Relaxed point defects in SrPd3Be2 (P6/mmm)

Each is one defect in a periodic cell, named by the atoms that it adds and removes. Nearby atoms may have rearranged, and its site needn't be the most stable one. Unless it was free, the lattice is the bulk crystal's, which may come from another functional.

One Pd vacancy (Be18Pd26Sr9), relaxed in r2SCAN:
53
Lattice="-8.4133 -4.8574 0 8.4133 -4.8574 0 0 0 10.353" pbc="T T T"
Be 2.804 -8.078 0.021
Sr -8.403 -4.857 0.003
Sr -2.815 -4.857 0.003
Be 2.804 -1.637 0.021
Pd -1.402 -7.286 1.726
Pd 1.427 -7.281 1.726
Pd 4.182 -7.281 1.726
Pd -0.037 -4.857 1.726
Pd 5.646 -4.857 1.726
Pd -1.402 -2.429 1.726
Pd 1.427 -2.434 1.726
Pd 4.182 -2.434 1.726
Be 2.804 -8.078 3.43
Sr -8.403 -4.857 3.448
Sr -2.815 -4.857 3.448
Be 2.804 -1.637 3.43
Be -2.797 -8.088 3.453
Be -0.008 -6.485 3.453
Sr 2.804 -4.857 3.452
Be -0.008 -3.23 3.453
Be -2.797 -1.627 3.453
Pd -4.203 -7.275 5.16
Pd -1.402 -7.286 5.178
Pd 1.398 -7.297 5.16
Pd -5.609 -4.857 5.196
Pd 0.001 -4.857 5.168
Pd 5.608 -4.857 5.168
Pd -4.203 -2.44 5.16
Pd -1.402 -2.429 5.178
Pd 1.398 -2.418 5.16
Be 2.804 -8.057 6.902
Be 0.017 -6.475 6.902
Be 5.592 -6.475 6.902
Sr -2.8 -4.857 6.902
Sr 2.804 -4.857 6.902
Sr 8.409 -4.857 6.902
Be 0.017 -3.239 6.902
Be 5.592 -3.239 6.902
Be 2.804 -1.658 6.902
Pd -4.203 -7.275 8.644
Pd -1.402 -7.286 8.626
Pd 1.398 -7.297 8.644
Pd -5.609 -4.857 8.608
Pd 0.001 -4.857 8.636
Pd 5.608 -4.857 8.636
Pd -4.203 -2.44 8.644
Pd -1.402 -2.429 8.626
Pd 1.398 -2.418 8.644
Be -2.797 -8.088 10.351
Be -0.008 -6.485 10.351
Sr 2.804 -4.857 10.352
Be -0.008 -3.23 10.351
Be -2.797 -1.627 10.351
